Relaxed structures from a DFT study of these cases:
- the Si-O pair (Si on Al's site and interstitial O) in Al (Fm-3m); 108-site supercell
- Si on Al's site in Al (Fm-3m); 108-site supercell
- interstitial O in Al (Fm-3m); 108-site supercell

They can include metastable forms, forms that only their symmetry keeps from distorting, and reference structures, such as a clean host or a free molecule. Many lattices were held, and may come from another functional. Learned potentials proposed many of the starting structures, and made any amorphous part.

A supercell with Si in place of Al and interstitial O (107 Al, 1 O and 1 Si atoms), relaxed in r2SCAN:
109
Lattice="0 0 11.9621 11.9621 0 0 0 11.9621 0" pbc="T T T"
Al 3.963 0.001 -0.001
Al 1.988 1.999 0.001
Al 6 2.007 0
Al 3.987 3.986 0.001
Al 5.98 5.968 -0.001
Al 9.973 5.975 0.001
Al 7.976 7.95 -0.001
Al 11.961 7.974 0.001
Al 1.98 9.968 -0.001
Al 9.982 9.987 0
O 7.009 10.997 0.965
Al 1.98 0.001 1.994
Al 9.982 0 1.975
Al 0.001 1.996 1.988
Al 3.966 2.016 1.998
Al 7.975 2.007 1.975
Al 1.984 3.996 1.998
Al 5.983 3.995 1.992
Al 9.97 3.988 1.988
Al 0.009 5.972 1.998
Al 3.982 5.974 1.991
Al 7.976 5.968 1.994
Al 5.981 7.949 1.994
Al 1.987 7.97 1.991
Al 9.991 7.953 1.998
Al 0.008 9.97 1.992
Al 3.961 9.968 1.994
Al 5.897 0.077 2.078
Al 8.052 9.885 2.078
Al 3.96 0.009 4.015
Al 7.976 0.001 4.012
Al 11.961 -0.001 3.988
Al 1.981 2.008 3.999
Al 5.977 2.016 4.009
Al 9.969 1.994 3.982
Al 0 3.987 3.987
Al 3.974 4 4.001
Al 7.974 3.986 3.988
Al 1.996 5.984 3.989
Al 5.984 5.974 3.993
Al 9.983 5.969 3.999
Al 7.984 7.947 4.015
Al 0.013 7.961 4.001
Al 3.987 7.974 3.988
Al 1.987 9.971 3.993
Al 5.981 9.968 4.014
Al 9.991 9.964 4.009
Al 1.984 0.006 5.99
Al 5.98 0.001 5.995
Al 9.973 -0.001 5.987
Al 0 1.995 5.977
Al 3.976 2.008 5.993
Al 7.974 1.999 5.987
Al 1.991 3.995 5.984
Al 5.977 3.996 5.991
Al 9.97 3.987 5.977
Al 0.008 5.979 5.984
Al 3.986 5.984 5.979
Al 7.981 5.972 5.99
Al 1.996 7.973 5.979
Al 5.984 7.97 5.988
Al 9.983 7.963 5.993
Al 0.009 9.964 5.991
Al 3.982 9.971 5.988
Al 7.976 9.968 5.995
Al 0.009 0.008 7.966
Al 3.987 -0.001 7.976
Al 7.978 0.003 7.964
Al 1.997 1.995 7.975
Al 5.987 1.996 7.974
Al 9.985 2.01 7.958
Al 0.008 3.995 7.967
Al 3.988 3.987 7.975
Al 7.983 3.996 7.966
Al 1.991 5.979 7.967
Al 5.977 5.972 7.966
Al 9.97 5.985 7.975
Al 0 7.975 7.975
Al 3.974 7.961 7.962
Al 7.974 7.974 7.976
Al 1.984 9.964 7.966
Al 5.983 9.97 7.967
Al 9.97 9.974 7.974
Al 10 0.023 9.937
Al 7.998 2.026 9.937
Al 5.977 7.953 9.946
Al 3.966 9.964 9.946
Al 1.988 -0.001 9.963
Al 6 0 9.955
Al 0.016 2.01 9.952
Al 3.993 1.994 9.968
Al 1.997 3.987 9.967
Al 5.987 3.988 9.966
Al 9.985 4.004 9.952
Al 0 5.985 9.967
Al 3.976 5.969 9.954
Al 7.974 5.975 9.963
Al 1.981 7.963 9.954
Al 9.969 7.98 9.968
Al 0.001 9.974 9.966
Al 7.975 9.987 9.955
Si 8.095 0.121 11.842
Al 10 2.026 11.939
Al 5.897 9.885 11.885
Al 0.01 0.003 11.959
Al 0.009 3.996 11.954
Al 7.978 3.998 11.959
Al 1.984 5.972 11.956
Al 3.96 7.947 11.953

A supercell with Si in place of Al and interstitial O (107 Al, 1 O and 1 Si atoms), relaxed in r2SCAN:
109
Lattice="0 0 11.9621 11.9621 0 0 0 11.9621 0" pbc="T T T"
Al 3.985 0.002 0.005
Si 7.995 0.02 0.031
Al 2 1.992 0.006
Al 5.959 1.994 0.025
Al 9.97 1.995 0.036
Al 0.002 3.989 0.004
Al 3.979 3.997 0.014
Al 7.968 4.008 0.028
Al 1.995 5.982 0.001
Al 5.969 5.995 0.013
Al 9.967 5.987 0.006
Al 0.009 7.966 0.014
Al 3.997 7.984 0
Al 7.977 7.972 0.005
Al 9.969 9.946 0.025
Al 2.008 9.957 0.013
Al 5.995 9.982 0.001
Al 0.02 11.955 0.028
Al 5.986 0.001 1.982
Al 9.961 0 1.991
Al 0.006 1.99 2
Al 3.98 1.997 2.001
Al 7.975 1.986 1.991
Al 1.994 3.987 1.994
Al 5.973 3.997 2.003
Al 9.964 3.993 2
Al 0 5.981 1.994
Al 3.984 5.988 1.999
Al 7.969 5.993 2.004
Al 2 7.971 1.999
Al 5.985 7.981 1.989
Al 9.971 7.967 2.001
Al 0.01 9.96 2.003
Al 3.993 9.972 1.989
Al 7.976 9.973 1.982
Al 2.005 11.957 2.004
Al 0.002 0.002 3.976
Al 7.974 -0.001 3.967
Al 2.005 1.999 3.977
Al 5.979 1.989 3.976
Al 9.967 1.992 3.97
Al 0.014 4.002 3.978
Al 3.988 3.99 3.989
Al 7.976 3.99 3.976
Al 1.999 5.986 3.984
Al 5.981 5.981 3.987
Al 9.974 5.992 3.977
Al 0.002 7.975 3.989
Al 3.982 7.97 3.984
Al 7.969 7.97 3.97
Al 1.994 9.968 3.987
Al 5.971 9.958 3.97
Al 9.964 9.966 3.976
Al 3.982 11.956 3.97
Al 2 0.001 5.976
Al 0.025 2.002 5.959
Al 3.981 1.991 5.976
Al 7.974 1.992 5.952
Al 2.006 4.003 5.968
Al 5.976 3.99 5.98
Al 9.976 4.012 5.959
Al 0.015 5.993 5.968
Al 3.985 5.981 5.98
Al 7.976 5.987 5.976
Al 1.994 7.973 5.98
Al 5.969 7.963 5.967
Al 9.966 7.969 5.976
Al 7.967 9.942 5.956
Al 0.002 9.964 5.98
Al 3.976 9.956 5.967
Al 5.955 11.955 5.956
Al 9.966 11.961 5.952
Al 10.044 2.07 7.904
Al 7.889 11.876 7.899
Al 2.005 1.995 7.974
Al 5.95 1.99 7.979
Al 0.023 4.011 7.969
Al 3.979 3.994 7.976
Al 7.973 4.015 7.98
Al 2.004 5.991 7.965
Al 5.976 5.989 7.977
Al 9.97 5.993 7.974
Al 0.006 7.966 7.976
Al 3.976 7.963 7.968
Al 7.973 7.964 7.978
Al 5.956 9.943 7.969
Al 9.965 9.937 7.979
Al 2.001 9.963 7.977
Al 0.027 11.96 7.98
Al 3.977 11.961 7.978
O 8.964 0.989 8.999
Al 0.028 1.991 9.973
Al 3.972 1.994 9.973
Al 1.999 3.992 9.967
Al 5.955 4.014 9.978
Al 9.966 4.015 9.973
Al 0.004 5.986 9.967
Al 3.978 5.992 9.975
Al 7.973 5.993 9.972
Al 2.005 7.965 9.975
Al 5.978 7.971 9.971
Al 9.968 7.96 9.973
Al 0.027 9.942 9.978
Al 7.973 9.94 9.978
Al 3.984 9.965 9.971
Al 2.006 11.96 9.972
Al 5.952 11.961 9.978
Al 7.883 2.071 10.067
Al 10.046 11.87 10.067

A supercell with Si in place of Al and interstitial O (107 Al, 1 O and 1 Si atoms), relaxed in r2SCAN:
109
Lattice="0 0 11.9621 11.9621 0 0 0 11.9621 0" pbc="T T T"
Si 8.019 0.016 0.044
Al 1.992 1.996 0.003
Al 5.998 2.008 0.022
Al 9.968 1.994 0.011
Al 3.995 3.988 0.005
Al 7.989 3.993 0.014
Al 11.958 3.98 0
Al 1.981 5.968 0.012
Al 5.98 5.974 0.006
Al 9.967 5.982 0
Al 3.986 7.954 0.025
Al 7.979 7.976 0.004
Al 11.944 7.968 0.014
Al 1.971 9.963 0.025
Al 5.995 9.974 0.031
Al 9.963 9.982 0.006
Al 3.998 11.961 0.031
Al 11.952 11.961 0.006
Al 5.994 0.002 1.994
Al 9.968 0.007 1.993
Al 3.994 1.994 1.995
Al 7.985 1.994 1.993
Al 11.956 1.99 1.987
Al 1.994 3.987 1.993
Al 5.992 3.993 2
Al 9.968 3.986 1.993
Al 3.984 5.972 2.003
Al 7.975 5.982 1.993
Al 11.957 5.976 1.998
Al 1.982 7.963 2.004
Al 5.985 7.973 1.996
Al 9.963 7.981 1.989
Al 3.99 9.971 2.003
Al 7.981 9.982 1.988
Al 11.948 9.968 1.999
Al 1.991 11.96 1.999
Al 3.993 0.003 3.968
Al 11.947 0.006 3.972
Al 1.981 2.007 3.973
Al 5.983 1.995 3.977
Al 9.962 1.99 3.982
Al 3.982 4 3.978
Al 7.975 3.98 3.983
Al 11.956 3.991 3.982
Al 1.996 5.983 3.991
Al 5.988 5.971 3.976
Al 9.973 5.976 3.982
Al 0.002 7.975 3.989
Al 3.99 7.969 3.982
Al 7.989 7.968 3.969
Al 1.989 9.971 3.979
Al 5.988 9.97 3.971
Al 9.974 9.968 3.973
Al 7.981 11.961 3.978
Al 3.989 9.97 5.95
Al 1.969 0.008 5.957
Al 5.982 0.002 5.951
Al 3.982 2.021 5.954
Al 7.978 1.996 5.979
Al 11.948 2.007 5.968
Al 1.982 4.003 5.969
Al 5.98 3.991 5.978
Al 9.967 3.987 5.981
Al 0.003 5.983 5.983
Al 3.988 5.976 5.977
Al 7.987 5.968 5.969
Al 1.992 7.97 5.98
Al 5.989 7.952 5.957
Al 9.979 7.963 5.969
Al 7.999 9.963 5.959
Al 11.954 9.971 5.976
Al 9.974 11.96 5.978
Al 3.906 0.092 7.893
Al 6.064 9.89 7.898
Al 11.942 0.003 7.98
Al 1.967 2.021 7.97
Al 5.983 2.023 7.979
Al 9.97 1.994 7.981
Al 3.985 4.002 7.972
Al 7.98 3.988 7.982
Al 11.953 4 7.97
Al 1.989 5.976 7.975
Al 5.983 5.969 7.974
Al 9.977 5.972 7.972
Al 3.987 7.946 7.974
Al 8 7.954 7.973
Al 11.957 7.969 7.978
Al 1.962 9.97 7.976
Al 9.977 9.971 7.978
Al 8.005 11.961 7.986
O 4.983 10.977 8.97
Al 1.964 0.002 9.969
Al 9.969 0.002 9.981
Al 3.992 2.023 9.971
Al 7.996 2.008 9.985
Al 11.952 1.995 9.971
Al 1.991 3.991 9.968
Al 5.985 3.999 9.973
Al 9.975 3.993 9.979
Al 3.987 5.969 9.97
Al 7.98 5.974 9.967
Al 11.951 5.971 9.975
Al 5.983 7.947 9.97
Al 1.969 7.952 9.976
Al 9.971 7.973 9.972
Al 8.005 9.974 9.982
Al 11.946 9.97 9.975
Al 6.091 0.055 10.078
Al 3.91 9.89 10.051
